Relaxed surfaces of PdGeTe (P213)

Miller indices refer to the conventional cell with roughly a = 6.3 Å. A slab's termination, or an adsorbate's site, needn't be the most stable one. Unless it was free, the lattice is the bulk crystal's, which may come from another functional.

A (100) slab (8 Ge, 8 Pd and 8 Te atoms), relaxed in r2SCAN+rVV10:
24
Lattice="6.2996 0 0 0 6.2996 0 0 0 25.3222" pbc="T T F"
Te 0.902 5.34 7.094
Ge 2.246 2.033 7.66
Pd 3.291 6.212 7.989
Pd 0.127 3.023 8.183
Ge 5.605 0.663 8.61
Te 3.987 3.833 8.622
Te 2.307 0.95 10.338
Ge 0.781 4.133 10.377
Pd 6.19 0.057 11.016
Pd 3.079 3.379 11.182
Te 5.517 2.514 11.85
Ge 3.921 5.657 11.842
Ge 2.379 2.508 13.48
Te 0.783 5.664 13.472
Pd 3.221 0.229 14.14
Pd 0.109 3.207 14.306
Ge 5.518 0.983 14.946
Te 3.992 4.1 14.984
Te 2.312 0.684 16.7
Ge 0.694 3.812 16.712
Pd 6.172 6.173 17.139
Pd 3.009 3.062 17.333
Ge 4.054 5.183 17.662
Te 5.398 2.19 18.229

A (210) slab (16 Ge, 16 Pd and 16 Te atoms), relaxed in r2SCAN+rVV10:
48
Lattice="6.2996 0 0 0 14.0862 0 0 0 25.4715" pbc="T T F"
Te 5.174 13.985 7.599
Pd 3.843 11.592 7.703
Ge 5.968 10.677 8.317
Ge 4.225 7.271 8.466
Te 0.933 5.765 8.614
Pd 0.156 8.334 8.576
Te 2.578 9.498 8.668
Pd 3.087 1.182 8.78
Te 4.48 3.486 8.794
Ge 2.223 12.947 8.94
Ge 0.709 1.534 9.069
Pd 6.262 12.534 9.868
Pd 3.226 5.667 10.036
Ge 5.612 5.455 10.78
Te 5.361 8.832 10.946
Te 3.783 12.313 11.019
Ge 3.638 1.771 11.119
Pd 5.948 2.867 11.1
Pd 2.908 9.817 11.42
Ge 2.201 7.391 11.583
Te 0.589 0.357 11.704
Ge 0.641 10.905 11.674
Te 2.098 3.869 11.757
Pd 6.253 6.974 12.633
Pd 3.103 0.07 12.838
Te 5.248 3.174 13.715
Te 3.739 6.686 13.767
Ge 3.791 10.225 13.798
Ge 5.351 13.738 13.889
Pd 6.058 11.312 14.051
Pd 2.798 4.176 14.372
Ge 0.489 5.272 14.352
Te 0.633 8.816 14.453
Te 2.211 12.297 14.525
Ge 2.462 1.588 14.691
Pd 0.077 1.376 15.436
Pd 3.113 8.595 15.604
Ge 3.859 5.509 16.402
Ge 5.373 8.183 16.531
Te 1.33 3.557 16.677
Pd 6.236 5.861 16.692
Te 5.727 11.631 16.803
Te 4.082 1.279 16.858
Pd 3.306 12.796 16.896
Ge 1.075 13.859 17.006
Ge 2.818 10.453 17.155
Pd 0.693 9.538 17.768
Te 2.024 7.144 17.873

A (201) slab (16 Ge, 16 Pd and 16 Te atoms), relaxed in r2SCAN+rVV10:
48
Lattice="6.2996 0 0 0 14.0862 0 0 0 24.9263" pbc="T T F"
Ge 6.068 13.008 7.422
Te 0.973 3.792 7.686
Te 5.436 7.09 7.745
Pd 0.113 1.286 7.762
Pd 3.102 8.279 8.012
Ge 0.832 9.091 7.989
Te 3.825 1.711 8.215
Te 2.366 12.439 8.285
Pd 6.166 11.141 8.94
Pd 3.292 4.215 8.981
Ge 3.814 10.246 9.304
Ge 2.287 6.433 9.474
Ge 5.64 4.437 9.802
Ge 0.717 1.063 10.1
Pd 3.005 0.08 10.32
Pd 0.03 6.836 10.403
Te 5.434 13.043 10.636
Te 0.727 9.426 10.844
Te 2.331 3.903 11.421
Te 3.906 7.388 11.397
Pd 6.196 2.789 11.648
Pd 3.178 9.988 11.742
Ge 3.873 1.803 12.018
Ge 2.276 12.368 11.992
Ge 0.723 6.648 12.908
Ge 5.426 10.17 12.935
Pd 0.028 12.55 13.184
Pd 3.047 5.663 13.278
Te 0.756 1.063 13.529
Te 5.481 4.549 13.505
Te 3.877 13.112 14.082
Te 2.284 9.495 14.291
Pd 3.18 1.616 14.523
Pd 6.154 8.371 14.606
Ge 3.867 7.389 14.827
Ge 2.491 4.014 15.125
Ge 5.437 2.019 15.452
Ge 0.664 12.292 15.622
Pd 0.142 4.237 15.945
Pd 3.016 11.397 15.986
Te 5.516 10.099 16.642
Te 0.675 6.74 16.711
Pd 6.252 0.173 16.914
Ge 3.982 13.447 16.937
Te 2.286 1.362 17.181
Te 4.123 4.66 17.24
Pd 3.263 7.166 17.164
Ge 2.919 9.53 17.504

A (211) slab (16 Ge, 16 Pd and 16 Te atoms), relaxed in r2SCAN+rVV10 with the first 20 atoms held:
48
Lattice="8.9089 0 0 0 10.9112 0 0 0 24.0198" pbc="T T F"
Ge 0 2.256 10.429
Pd 6.682 3.487 10.38
Te 4.454 4.996 10.394
Ge 6.682 7.781 10.38
Te 6.682 10.472 10.38
Pd 2.105 3.687 10.45
Te 3.328 1.359 11.015
Ge 1.157 9.53 10.998
Pd 0 7.324 11.524
Pd 4.577 7.324 11.736
Ge 5.525 2.256 12.284
Te 7.808 4.996 12.301
Pd 6.559 0.05 13.022
Te 0 1.359 12.966
Ge 2.227 4.144 12.951
Te 2.227 6.835 12.951
Ge 4.454 9.53 13.001
Pd 2.227 10.761 12.951
Ge 5.611 5.893 13.569
Te 7.783 8.633 13.587
Te 7.654 0.885 6.911
Ge 5.86 9.709 7.396
Te 0.117 8.612 7.495
Te 2.558 3.574 7.697
Pd 6.654 7.423 7.913
Ge 4.476 6.279 8.017
Pd 2.128 7.004 8.039
Te 7.704 4.933 8.205
Ge 2.243 0.994 8.362
Ge 5.829 2.016 8.587
Pd 4.44 0.008 8.977
Pd 0.124 0.04 9.124
Ge 0.838 5.773 9.716
Te 3.349 8.594 9.696
Pd 4.436 3.62 14.181
Pd 0.035 3.804 14.298
Ge 1.274 9.297 14.809
Te 3.586 1.037 15.11
Pd 5.419 9.932 15.277
Pd 6.584 7.248 15.364
Ge 7.34 0.636 15.452
Ge 8.758 6.014 15.485
Pd 2.086 7.092 15.546
Pd 0.949 0.699 15.605
Te 6.657 3.218 15.715
Ge 1.686 3.061 15.863
Te 3.388 4.897 16.441
Te 4.42 8.036 16.701
